Relaxed surfaces of TiVN2 (R-3m)

Miller indices refer to the conventional cell with roughly a = 3.0 Å, c = 14.5 Å. A slab's termination, or an adsorbate's site, needn't be the most stable one. Unless it was free, the lattice is the bulk crystal's, which may come from another functional.

A (10-17) slab (32 N, 16 Ti and 16 V atoms, net moment 0.1 μB), relaxed in r2SCAN:
64
Lattice="5.9856 0 0 -1.5012 7.7312 0 0 0 27.5288" pbc="T T F"
Ti 2.994 6.1 7.537
N 1.543 7.252 7.831
N 4.426 7.258 7.777
V 1.446 0.727 8.306
V 4.472 0.894 8.422
N 0.005 2.249 8.504
N 2.982 2.235 8.551
Ti 1.474 3.538 9.022
Ti 4.529 3.563 9.017
N 3.007 5.11 9.218
N 0.023 4.996 9.296
V 1.396 6.41 9.751
V 4.668 6.462 9.754
N 1.529 0.213 10.182
N 4.501 0.197 10.194
Ti -0.01 1.628 10.602
Ti 2.982 1.632 10.579
N 1.474 3.069 10.925
N 4.468 3.078 10.926
V 2.933 4.535 11.329
V -0.062 4.528 11.357
N 1.463 5.933 11.77
N 4.464 5.936 11.761
Ti 2.992 7.372 12.13
Ti -0.009 7.353 12.166
N 0.037 1.022 12.59
N 3.034 1.015 12.586
V 1.6 2.469 12.927
V 4.569 2.482 12.928
N 0.042 3.915 13.372
N 3.028 3.922 13.356
Ti 4.491 5.32 13.744
Ti 1.504 5.33 13.785
N -0.033 6.735 14.157
N 2.967 6.728 14.173
V 2.927 0.437 14.601
V 5.896 0.45 14.602
N 1.473 1.897 14.939
N 4.461 1.904 14.943
Ti 0.018 3.297 15.363
Ti 3.003 3.278 15.398
N 1.53 4.714 15.768
N 4.532 4.717 15.758
V 0.071 6.122 16.172
V 3.062 6.115 16.2
N -1.465 7.582 16.604
N 1.526 7.573 16.603
Ti 1.52 1.291 16.927
Ti 4.514 1.287 16.95
N -0.019 2.705 17.347
N 2.995 2.722 17.335
V 1.326 4.188 17.775
V 4.598 4.24 17.777
N -0.014 5.655 18.233
N 2.988 5.54 18.311
Ti 1.465 7.087 18.511
Ti 4.521 7.112 18.507
N 1.505 0.67 19.025
N 4.514 0.684 18.978
V 3.023 2.025 19.107
V 0.064 2.192 19.223
N 4.451 3.398 19.698
N 1.569 3.392 19.752
Ti 3 4.55 19.991
